Relaxed structures from a DFT study of these cases:
- an O vacancy with added H and F near the interface of amorphous Al2O3 on amorphous InGaZnO4
- an O vacancy near the interface of amorphous Al2O3 on amorphous InGaZnO4

They can include metastable forms and reference structures, such as a clean host or a free molecule. Learned potentials proposed many of the starting structures, and made any amorphous part.

A periodic cell (Al52FGa20HIn20O157Zn20), relaxed in r2SCAN:
271
Lattice="11 0 0 0 11 0 0 0 25.6374" pbc="T T T"
O 7.617 9.457 0.073
Ga 8.36 3.678 0.249
O 0.23 9.924 0.216
In 2.626 3.986 0.491
Zn 6.916 0.163 0.664
Zn 3.561 0.554 0.669
H 6.69 6.195 0.675
F 5.516 8.183 0.854
In 9.368 9.043 1.027
O 9.014 5.25 1.083
In 10.952 6.119 1.141
O 1.333 7.749 1.143
O 5.909 3.291 1.216
In 3.453 7.582 1.151
Ga 5.71 5.216 1.322
O 3.883 5.496 1.27
O 3.118 2.24 1.645
O 9.131 2.625 1.608
Zn 0.033 2.879 1.638
O 3.269 9.858 1.634
O 0.424 0.931 1.743
Zn 1.395 9.756 1.841
O 0.975 4.473 2.166
O 5.798 0.292 2.338
O 9.601 7.505 2.534
O 8.761 10.56 2.45
Ga 5.801 2.117 2.589
Zn 8.431 5.771 2.92
Ga 10.321 0.301 3.071
O 6.353 5.561 3.113
O 4.266 7.687 3.123
Ga 2.839 2.028 3.443
Zn 8.849 2.876 3.497
O 0.348 9.722 3.507
In 4.251 9.88 3.494
O 1.033 6.709 3.709
O 7.166 2.068 3.83
O 4.595 2.678 3.914
Ga 1.317 4.865 3.98
Ga 10.698 7.964 3.97
In 7.373 10.908 4.139
O 2.885 0.365 4.171
Zn 4.967 4.691 4.191
O 9.311 4.558 4.262
Zn 2.844 7.122 4.313
O 1.599 2.995 4.35
In 6.024 7.343 4.381
O 10.079 1.454 4.484
O 6.001 9.399 4.47
O 3.163 5.185 4.617
Zn 1.567 10.18 5.027
O 7.91 6.919 5.121
O 2.938 8.839 5.157
Ga 5.676 2.372 5.548
O 8.75 10.055 5.507
Zn 0.093 2.936 5.658
O 6.167 4.16 5.656
O 10.653 8.116 5.776
O 6.556 0.85 5.949
O 0.807 4.89 5.9
In 8.28 4.994 6.002
O 5.01 6.793 6.166
In 2.74 4.04 6.425
In 9.745 0.545 6.504
O 4.087 2.308 6.601
Zn 0.283 6.527 6.745
In 8.684 8.243 6.658
O 0.812 10.744 6.735
O 9.681 2.631 7.023
In 3.845 8.283 6.97
Zn 2.699 0.903 7.106
O 1.449 2.509 7.182
O 4.123 10.382 7.338
Zn 5.639 5.368 7.421
O 9.432 6.29 7.434
O 1.728 7.669 7.626
In 6.329 10.808 7.695
O 7.02 8.806 7.833
O 7.439 4.458 7.852
Ga 0.79 9.283 7.893
O 3.964 4.494 8.054
O 8.407 0.413 8.167
In 8.059 2.559 8.526
O 6.045 1.879 8.636
Ga 4.37 2.697 8.564
O 10.088 9.029 8.609
In 0.224 3.038 8.81
O 3.29 1.16 9.125
Zn 8.57 5.512 9.066
O 4.169 8.318 9.081
Ga 3.845 10.211 9.247
O 5.891 6.106 9.29
O 1.918 9.75 9.353
O 10.915 1.1 9.527
Zn 2.226 7.596 9.6
O 9.437 3.795 9.667
In 6.283 8.134 9.676
O 5.664 10.397 9.841
O 1.681 3.884 10.012
In 9.316 10.941 10.026
Zn 1.609 0.507 10.112
Ga 9.969 7.901 10.136
O 8.3 7.066 10.242
Ga 4.664 5.267 10.349
O 4.525 3.398 10.394
O 0.464 6.915 10.384
Zn 6.071 1.29 10.553
O 8.025 1.527 10.594
O 3.174 6.391 10.775
Ga 2.865 2.99 11.198
O 9.744 9.368 11.302
In 1.193 5.315 11.6
O 2.163 1.382 11.692
In 9.179 2.849 11.732
O 3.388 9.354 11.802
O 5.419 5.916 12.023
Zn 7.515 6.278 11.976
Ga 4.216 7.497 11.967
O 5.896 8.468 11.96
O 5.195 1.22 12.24
O 10.953 3.665 12.266
O 8.111 4.537 12.396
Zn 5.015 10.319 12.356
O 2.827 4.217 12.542
O 10.101 1.045 12.735
Ga 0.92 1.259 13.024
Ga 9.798 8.945 13.108
O 8.309 7.749 13.22
Ga 2.294 9.12 13.3
Zn 4.345 4.88 13.431
O 0.549 8.281 13.402
O 3.253 7.361 13.5
O 0.587 5.614 13.639
Ga 5.928 2.032 13.676
O 7.783 2.18 13.75
Ga 6.698 8.439 13.763
O 1.534 10.749 13.887
O 5.87 3.835 14.024
Al 0.065 3.993 14.056
Al 7.749 4.058 14.054
O 6.261 10.194 14.05
O 0.975 2.496 14.334
Al 0.659 6.992 14.636
O 9.5 9.938 14.606
In 9.315 1.072 14.773
O 9.437 3.797 14.837
O 7.475 5.583 15.03
O 3.137 9.248 15.089
O 5.743 7.612 15.216
O 4.133 5.706 15.334
Al 3.654 7.519 15.313
O 5.322 1.451 15.366
O 10.225 7.246 15.612
Al 1.962 10.449 15.62
O 1.985 6.789 15.738
Al 6.193 10.934 15.654
O 3.079 3.41 15.813
Al 5.835 5.696 15.816
Al 8.66 6.496 16.032
Al 1.416 2.525 16.071
O 0.674 4.271 16.067
Al 2.457 5.059 16.07
Al 9.847 8.982 16.081
O 7.832 0.321 16.21
O 2.258 1.002 16.296
O 8.195 8.247 16.346
Al 4.609 2.774 16.39
O 0.497 9.67 16.352
O 10.542 1.876 16.475
Al 9.832 3.583 16.661
O 5.755 4.111 16.77
O 5.544 9.76 16.786
Al 6.524 8.224 16.916
O 8.084 2.823 17.235
O 8.944 5.156 17.187
O 3.971 7.671 17.29
O 6.659 6.395 17.36
Al 7.292 4.341 17.615
O 2.75 10.175 17.7
Al 7.91 1.165 17.76
O 2.532 5.216 17.842
Al 4.206 9.317 17.839
O 4.302 1.949 17.906
Al 2.648 1.062 18.124
O 1.553 2.585 18.05
Al 1.007 9.588 18.06
Al 2.743 6.878 18.328
O 10.333 3.52 18.495
O 10.189 9.094 18.51
O 6.494 0.561 18.639
Al 10.897 1.794 18.626
Al 1.183 4.306 18.646
O 1.383 7.955 18.556
O 9.333 0.819 18.742
O 6.758 8.516 18.695
O 0.88 0.202 18.821
O 0.144 5.744 18.917
Al 7.221 6.804 19.131
Al 9.474 5.047 19.223
O 7.482 4.755 19.329
O 8.959 6.841 19.325
Al 10.71 7.442 19.27
Al 5.12 1.541 19.445
O 4.563 9.364 19.63
Al 9.496 10.3 19.626
Al 6.401 9.979 19.776
O 3.346 0.916 19.871
O 3.458 6.746 19.945
O 1.948 4.231 20.338
O 5.942 6.412 20.314
O 0.469 1.918 20.434
O 5.95 2.855 20.444
O 8.012 10.19 20.488
Al 0.994 0.193 20.703
Al 4.85 7.788 20.719
Al 6.181 4.673 20.783
O 5.588 0.377 20.863
O 2.112 9.748 20.86
Al 3.776 10.52 20.927
O 9.774 4.704 20.953
O 0.116 7.482 21
Al 2.968 5.492 21.085
O 10.468 10.35 21.052
O 6.225 8.794 21.425
Al 1.327 2.997 21.464
Al 6.626 1.692 21.749
O 4.414 4.663 21.767
Al 0.066 5.772 21.811
Al 1.676 8.158 21.776
O 3.652 8.141 22.045
Al 7.611 9.633 22.121
O 8.235 2.411 22.219
O 1.822 6.283 22.16
O 7.183 4.96 22.277
Al 8.855 4.226 22.413
O 1.009 0.463 22.51
O 2.705 2.447 22.503
O 0.499 3.993 22.623
O 3.865 10.946 22.727
Al 10.616 10.231 22.846
Al 4.159 3.334 22.926
O 7.112 0.184 22.961
O 9.072 9.052 22.956
O 5.552 2.227 23.095
O 9.805 5.921 23.094
Al 2.466 0.839 23.302
O 0.777 8.857 23.267
Al 5.399 0.057 23.667
Al 4.174 8.092 23.695
Al 8.649 1.635 23.804
Al 6.628 5.721 23.817
Al 9.315 7.454 23.757
O 10.008 0.515 24.125
O 5.25 6.771 24.131
O 5.434 9.32 24.098
O 9.37 3.486 24.166
Al 0.136 3.906 24.311
O 7.67 7.112 24.274
O 4.126 3.518 24.68
O 6.82 4.272 24.808
O 2.838 8.162 24.81
O 2.144 0.513 24.961
Al 5.809 2.695 25.016
Al 6.491 8.234 25.039
Al 1.031 8.433 25.018
O 7.547 1.846 25.2
O 1.035 5.13 25.201
O 10.301 7.646 25.218
O 5.201 0.878 25.253
O 0.608 2.56 25.345
Al 0.425 0.741 25.474

A periodic cell (Al52FGa20HIn20O157Zn20, charge +2), relaxed in r2SCAN:
271
Lattice="11 0 0 0 11 0 0 0 25.6374" pbc="T T T"
Ga 8.252 3.627 0.128
O 7.601 9.391 0.055
O 0.261 9.865 0.167
H 8.006 6.119 0.402
In 2.696 4.001 0.495
Zn 3.516 0.593 0.667
Zn 6.712 10.944 0.707
F 5.866 7.557 0.813
In 9.402 9.013 0.972
O 7.884 5.449 1.105
O 4.066 5.51 1.056
In 3.602 7.597 1.073
O 1.479 7.785 1.125
O 5.865 3.163 1.218
Ga 5.866 5.082 1.248
In 0.224 6.171 1.35
Zn 0.146 2.835 1.548
O 0.291 0.897 1.648
O 9.275 3.239 1.582
O 3.357 9.841 1.562
O 3.026 2.245 1.67
Zn 1.469 9.764 1.788
O 1.069 4.41 2.213
O 5.742 0.21 2.379
O 9.67 7.358 2.448
O 8.768 10.443 2.418
Ga 5.858 2.04 2.631
Ga 10.316 0.21 3.047
O 6.24 5.538 3.058
O 4.267 7.694 3.064
Zn 8.341 5.863 3.152
O 0.375 9.657 3.436
Ga 2.833 2.022 3.486
Zn 8.957 2.883 3.471
In 4.222 9.865 3.507
O 7.361 1.923 3.634
O 1.036 6.654 3.59
O 4.628 2.59 3.931
Ga 10.721 7.923 3.928
Ga 1.337 4.819 4.036
O 2.798 0.312 4.074
In 7.358 10.835 4.109
Zn 4.965 4.621 4.194
O 9.362 4.58 4.242
Zn 2.849 7.093 4.255
O 10.153 1.418 4.403
In 5.958 7.301 4.388
O 1.637 2.975 4.477
O 5.969 9.351 4.496
O 3.173 5.176 4.612
O 7.883 6.816 5.02
Zn 1.534 10.154 5.035
O 2.906 8.799 5.117
O 8.746 10.025 5.46
O 6.186 4.075 5.629
Ga 5.555 2.341 5.66
O 10.624 8.08 5.711
Zn 0.068 2.993 5.753
O 6.495 0.83 5.865
O 0.817 4.946 5.913
In 8.329 4.826 6.039
O 4.98 6.782 6.178
In 9.687 0.598 6.394
In 2.702 4.067 6.49
O 3.965 2.292 6.635
In 8.648 8.191 6.584
O 9.396 2.735 6.733
O 0.786 10.775 6.725
Zn 0.267 6.566 6.793
In 3.819 8.303 6.955
Zn 2.57 0.935 7.203
O 1.324 2.588 7.298
O 4.085 10.404 7.308
O 9.4 6.282 7.394
Zn 5.644 5.411 7.457
O 1.699 7.724 7.627
In 6.334 10.8 7.641
O 7.028 8.798 7.788
O 7.388 4.487 7.884
Ga 0.781 9.344 7.939
O 8.437 0.447 8.095
O 3.99 4.493 8.053
In 8.059 2.571 8.493
O 6.04 1.876 8.575
Ga 4.37 2.712 8.61
O 10.088 9.056 8.643
In 0.308 3.088 9.065
Zn 8.543 5.544 9.064
O 4.166 8.342 9.059
O 3.285 1.179 9.155
Ga 3.86 10.236 9.217
O 5.901 6.151 9.316
O 1.929 9.786 9.371
O 10.955 1.109 9.589
O 9.432 3.792 9.614
Zn 2.258 7.628 9.607
In 6.297 8.174 9.676
O 5.696 10.404 9.769
In 9.343 10.912 9.953
O 1.838 3.952 10.069
Zn 1.638 0.485 10.229
O 8.329 7.088 10.246
Ga 9.999 7.916 10.18
O 4.602 3.421 10.417
Ga 4.719 5.295 10.41
O 0.506 6.934 10.387
Zn 6.103 1.257 10.528
O 8.05 1.499 10.547
O 3.221 6.433 10.795
Ga 2.967 3.008 11.277
O 9.78 9.399 11.323
In 1.308 5.391 11.638
In 9.143 2.816 11.745
O 2.197 1.431 11.753
O 3.391 9.39 11.825
O 5.912 8.521 11.95
Zn 7.555 6.298 11.991
Ga 4.25 7.543 11.991
O 10.944 3.721 12.126
O 5.466 5.96 12.06
O 5.226 1.243 12.219
O 8.141 4.545 12.396
Zn 4.998 10.352 12.422
O 2.896 4.259 12.584
O 10.141 1.119 12.791
Ga 0.958 1.304 13.094
Ga 9.82 8.956 13.131
O 8.325 7.765 13.219
Ga 2.295 9.128 13.32
O 0.567 8.268 13.416
Zn 4.397 4.935 13.48
O 3.269 7.371 13.509
Ga 5.957 2.051 13.668
O 7.818 2.202 13.749
O 0.629 5.596 13.678
Ga 6.719 8.46 13.767
Al 10.998 3.997 13.884
O 1.533 10.767 13.905
O 5.903 3.847 14.02
Al 7.768 4.086 14.063
O 6.267 10.215 14.052
O 1.005 2.631 14.334
O 9.517 9.933 14.634
Al 0.673 6.99 14.67
In 9.317 1.054 14.799
O 9.484 3.867 14.829
O 7.487 5.606 15.036
O 3.152 9.267 15.092
O 5.758 7.642 15.218
Al 3.676 7.54 15.325
O 5.334 1.47 15.351
O 4.162 5.73 15.357
O 10.243 7.249 15.642
Al 1.978 10.468 15.631
Al 6.192 10.951 15.655
O 3.09 3.428 15.824
Al 5.858 5.724 15.841
O 2.01 6.794 15.758
Al 8.676 6.503 16.046
Al 1.416 2.551 16.091
Al 2.505 5.077 16.109
Al 9.865 8.987 16.133
O 7.83 0.312 16.218
O 2.272 1.029 16.286
O 10.551 1.881 16.424
Al 4.623 2.789 16.383
O 0.722 4.277 16.38
O 8.205 8.251 16.359
O 0.526 9.68 16.353
Al 9.864 3.588 16.665
O 5.771 4.123 16.767
O 5.557 9.785 16.801
Al 6.534 8.244 16.923
O 8.092 2.81 17.207
O 8.94 5.149 17.193
O 3.996 7.7 17.297
O 6.66 6.419 17.373
Al 7.307 4.321 17.608
O 2.764 10.206 17.71
Al 7.922 1.165 17.757
Al 4.219 9.343 17.845
O 4.326 1.96 17.9
O 2.627 5.228 17.878
Al 2.676 1.077 18.123
O 1.555 2.537 18.105
Al 1.03 9.595 18.056
Al 2.777 6.895 18.333
O 10.178 9.075 18.443
O 10.303 3.483 18.512
Al 1.153 4.322 18.475
O 1.408 7.964 18.543
O 6.507 0.57 18.657
O 9.334 0.805 18.745
Al 10.904 1.787 18.689
O 6.764 8.528 18.714
O 0.127 5.747 18.832
O 0.853 0.171 18.866
Al 7.234 6.811 19.124
Al 9.481 5.035 19.199
Al 10.721 7.43 19.21
O 7.479 4.745 19.321
O 8.966 6.835 19.334
Al 5.128 1.54 19.44
O 4.589 9.381 19.644
Al 9.506 10.268 19.596
Al 6.412 10.008 19.761
O 3.401 0.904 19.865
O 3.489 6.757 19.953
O 1.872 4.268 20.311
O 5.978 6.42 20.341
O 5.96 2.864 20.437
O 0.429 1.878 20.492
O 8.023 10.157 20.483
Al 0.951 0.161 20.734
Al 6.21 4.673 20.747
Al 4.87 7.789 20.711
O 5.642 0.386 20.909
O 9.805 4.668 20.918
O 0.173 7.469 20.925
O 2.1 9.756 20.862
Al 3.763 10.5 20.927
Al 2.969 5.467 21.042
O 10.442 10.278 21.059
Al 1.275 3.035 21.436
O 6.213 8.781 21.506
Al 6.632 1.743 21.712
Al 0.106 5.777 21.726
Al 1.694 8.133 21.734
O 4.414 4.633 21.758
O 3.649 8.201 22.002
O 1.857 6.272 22.149
Al 7.637 9.588 22.096
O 8.254 2.373 22.296
O 7.216 4.893 22.265
O 2.662 2.413 22.439
Al 8.932 4.235 22.417
O 0.967 0.379 22.56
O 0.458 3.99 22.649
O 3.848 10.936 22.735
Al 10.608 10.146 22.844
Al 4.123 3.277 22.875
O 7.161 0.129 23.034
O 9.851 5.997 22.966
O 9.044 8.992 22.998
O 5.543 2.172 23.095
Al 2.431 0.834 23.29
O 0.749 8.759 23.259
Al 5.382 0.069 23.647
Al 4.193 8.152 23.627
Al 8.454 1.309 23.741
Al 6.614 5.701 23.71
Al 9.38 7.413 23.775
O 5.347 6.868 23.963
O 9.929 0.406 24.128
O 9.307 3.867 24.242
O 5.405 9.353 24.212
Al 0.099 3.959 24.34
O 7.759 6.953 24.4
O 4.031 3.371 24.642
O 2.886 8.122 24.763
O 6.522 4.393 24.902
Al 6.53 8.168 24.935
O 2.127 0.52 24.96
Al 5.721 2.648 25.023
Al 1.081 8.379 24.996
O 7.545 1.925 25.157
O 0.502 2.514 25.245
O 5.215 0.844 25.273
O 1.031 5.119 25.305
O 10.338 7.532 25.284
Al 0.373 0.701 25.397

A periodic cell (Al52FGa20HIn20O157Zn20), relaxed in r2SCAN:
271
Lattice="11 0 0 0 11 0 0 0 25.6374" pbc="T T T"
O 7.598 9.414 0.048
O 0.277 9.903 0.131
Ga 8.357 3.597 0.155
H 8.603 6.048 0.361
In 2.575 3.935 0.46
Zn 3.538 0.542 0.706
Zn 6.861 0.01 0.8
F 5.845 7.497 0.806
O 8.953 5.351 0.941
In 9.408 9.059 0.983
O 3.906 5.466 1.085
In 3.514 7.562 1.117
O 1.393 7.769 1.12
O 5.734 3.069 1.164
Ga 5.662 4.972 1.157
In 0.072 6.147 1.273
O 3.011 2.212 1.647
Zn 0.062 2.829 1.619
O 9.146 2.787 1.574
O 3.318 9.794 1.579
O 0.341 0.892 1.657
Zn 1.425 9.76 1.807
O 0.989 4.421 2.16
O 8.69 10.566 2.336
O 5.706 0.202 2.362
O 9.618 7.482 2.483
Ga 5.778 2.024 2.627
O 6.389 5.474 2.796
Ga 10.266 0.259 3.019
Zn 8.396 5.905 3.119
O 4.282 7.652 3.071
O 0.324 9.706 3.439
Ga 2.799 2.029 3.466
Zn 8.868 2.881 3.502
In 4.199 9.851 3.524
O 1.018 6.675 3.584
O 7.231 1.979 3.709
O 4.576 2.644 3.907
Ga 10.713 7.955 3.941
Ga 1.308 4.84 3.987
O 2.802 0.33 4.094
Zn 5.015 4.676 4.077
In 7.33 10.866 4.141
O 9.393 4.577 4.187
Zn 2.837 7.084 4.277
O 10.086 1.442 4.391
O 1.572 2.988 4.397
In 5.976 7.309 4.38
O 3.19 5.162 4.543
O 5.954 9.362 4.505
O 7.888 6.804 4.99
Zn 1.51 10.173 5.029
O 2.886 8.809 5.103
O 8.748 10.031 5.432
O 6.201 4.145 5.54
Ga 5.59 2.395 5.595
Zn 0.079 3.005 5.72
O 10.639 8.108 5.732
O 6.476 0.857 5.891
O 0.839 4.966 5.889
In 8.356 4.832 6.012
O 4.966 6.795 6.163
In 9.699 0.602 6.39
In 2.739 4.12 6.46
O 4.008 2.346 6.615
In 8.64 8.204 6.572
O 0.791 10.796 6.735
O 9.434 2.772 6.758
Zn 0.272 6.57 6.786
In 3.809 8.316 6.953
Zn 2.604 0.957 7.153
O 1.365 2.608 7.251
O 4.076 10.421 7.318
Zn 5.652 5.436 7.428
O 9.396 6.29 7.384
O 1.703 7.727 7.642
In 6.31 10.825 7.66
O 7.368 4.483 7.849
O 7.02 8.826 7.79
Ga 0.779 9.349 7.931
O 8.421 0.465 8.083
O 3.998 4.528 8.077
In 8.049 2.581 8.482
O 6.03 1.883 8.599
Ga 4.366 2.727 8.588
O 10.087 9.068 8.66
In 0.278 3.124 8.962
Zn 8.511 5.559 9.035
O 3.263 1.212 9.141
O 4.157 8.354 9.07
Ga 3.831 10.252 9.226
O 5.921 6.161 9.31
O 1.913 9.808 9.385
O 10.894 1.187 9.646
O 9.413 3.82 9.617
Zn 2.253 7.639 9.612
In 6.295 8.193 9.667
O 5.646 10.425 9.831
In 9.318 10.903 9.933
O 1.797 3.939 10.061
Zn 1.597 0.543 10.176
Ga 9.998 7.917 10.182
O 8.331 7.082 10.261
O 4.591 3.418 10.419
Ga 4.708 5.293 10.358
O 0.513 6.95 10.425
Zn 6.084 1.302 10.539
O 8.034 1.502 10.563
O 3.217 6.421 10.792
Ga 2.944 3.001 11.247
O 9.786 9.397 11.339
In 1.302 5.378 11.629
O 2.195 1.416 11.75
In 9.172 2.831 11.683
O 3.393 9.365 11.839
O 5.46 5.939 12.043
Zn 7.548 6.269 11.965
Ga 4.247 7.524 11.988
O 5.909 8.504 11.982
O 10.945 3.73 12.147
O 5.222 1.24 12.249
O 8.142 4.522 12.418
Zn 5.031 10.34 12.354
O 2.877 4.232 12.584
O 10.137 1.144 12.821
Ga 0.96 1.302 13.088
Ga 9.814 8.929 13.124
O 8.327 7.73 13.247
Ga 2.298 9.121 13.32
Zn 4.396 4.913 13.442
O 0.571 8.26 13.444
O 3.275 7.354 13.521
Ga 5.949 2.041 13.693
O 0.657 5.575 13.71
O 7.801 2.192 13.819
Ga 6.716 8.443 13.766
Al 10.998 3.985 13.893
O 1.524 10.759 13.913
O 5.891 3.842 14.051
Al 7.772 4.059 14.078
O 6.286 10.199 14.066
O 0.999 2.617 14.355
O 9.513 9.916 14.629
Al 0.688 6.977 14.679
In 9.319 1.042 14.801
O 9.494 3.872 14.857
O 7.488 5.572 15.067
O 3.139 9.249 15.108
O 5.761 7.615 15.234
Al 3.68 7.523 15.324
O 5.334 1.447 15.38
O 4.155 5.708 15.359
O 10.25 7.228 15.648
Al 1.96 10.449 15.631
Al 6.209 10.932 15.662
O 3.084 3.406 15.843
Al 5.85 5.689 15.84
O 2.013 6.786 15.785
Al 8.687 6.477 16.048
Al 1.411 2.537 16.106
Al 2.511 5.062 16.111
Al 9.858 8.965 16.107
O 7.845 0.294 16.239
O 2.253 1.004 16.302
Al 4.618 2.766 16.397
O 0.726 4.267 16.416
O 8.212 8.219 16.382
O 0.51 9.662 16.372
O 10.547 1.873 16.452
Al 9.86 3.579 16.683
O 5.757 4.1 16.794
O 5.568 9.766 16.809
Al 6.53 8.212 16.93
O 8.086 2.809 17.232
O 8.942 5.143 17.222
O 4.005 7.69 17.3
O 6.645 6.386 17.395
Al 7.295 4.322 17.629
O 2.761 10.183 17.726
Al 7.925 1.158 17.769
Al 4.223 9.332 17.846
O 4.309 1.932 17.91
O 2.635 5.22 17.881
Al 2.659 1.052 18.134
O 1.556 2.526 18.112
Al 1.023 9.575 18.073
Al 2.783 6.888 18.327
O 10.302 3.476 18.532
Al 1.157 4.315 18.471
O 10.194 9.066 18.5
O 1.409 7.945 18.566
O 6.506 0.561 18.66
Al 10.907 1.782 18.691
O 6.763 8.505 18.722
O 9.34 0.803 18.758
O 0.862 0.165 18.866
O 0.131 5.736 18.863
Al 7.232 6.791 19.143
Al 9.48 5.026 19.213
Al 10.718 7.419 19.244
O 7.469 4.735 19.349
Al 5.119 1.527 19.445
O 8.963 6.822 19.352
O 4.59 9.37 19.645
Al 9.519 10.277 19.62
Al 6.416 9.991 19.767
O 3.378 0.892 19.883
O 3.512 6.753 19.94
O 1.905 4.247 20.289
O 5.937 2.852 20.438
O 5.998 6.417 20.388
O 0.452 1.877 20.492
O 8.028 10.164 20.484
Al 0.983 0.161 20.735
Al 4.877 7.784 20.726
Al 6.183 4.66 20.787
O 5.625 0.375 20.896
O 9.78 4.668 20.94
O 2.112 9.734 20.863
Al 3.775 10.487 20.934
Al 2.971 5.467 21.02
O 0.145 7.455 20.965
O 10.461 10.308 21.073
Al 1.326 3.021 21.426
O 6.221 8.8 21.491
Al 6.598 1.718 21.721
O 4.414 4.64 21.729
Al 1.689 8.128 21.749
Al 0.098 5.751 21.767
O 3.66 8.173 22.02
O 1.861 6.266 22.13
Al 7.645 9.602 22.1
O 8.242 2.329 22.208
O 7.185 4.833 22.341
Al 8.895 4.152 22.393
O 2.706 2.423 22.451
O 1.017 0.39 22.554
O 0.506 3.991 22.618
O 3.884 10.926 22.735
Al 4.148 3.32 22.889
Al 10.632 10.179 22.858
O 7.14 0.128 23.034
O 9.856 5.949 23.037
O 9.07 9.019 22.967
O 5.576 2.256 23.101
Al 2.478 0.838 23.296
O 0.766 8.776 23.251
Al 8.48 1.378 23.726
Al 9.389 7.44 23.741
Al 4.173 8.029 23.656
Al 5.394 10.939 23.687
Al 6.665 5.71 23.785
O 5.3 6.739 23.978
O 9.951 0.459 24.107
O 9.323 3.649 24.149
O 5.389 9.244 24.201
Al 0.101 3.959 24.301
O 7.756 7.024 24.343
O 4.092 3.447 24.65
O 2.859 8.078 24.774
O 2.164 0.558 24.96
Al 5.697 2.543 25.025
Al 6.544 8.168 24.998
Al 1.058 8.381 25.002
O 7.5 1.949 25.109
O 5.209 0.772 25.249
O 6.692 4.567 25.167
O 1.004 5.15 25.229
O 10.315 7.606 25.239
O 0.555 2.561 25.279
Al 0.416 0.735 25.42
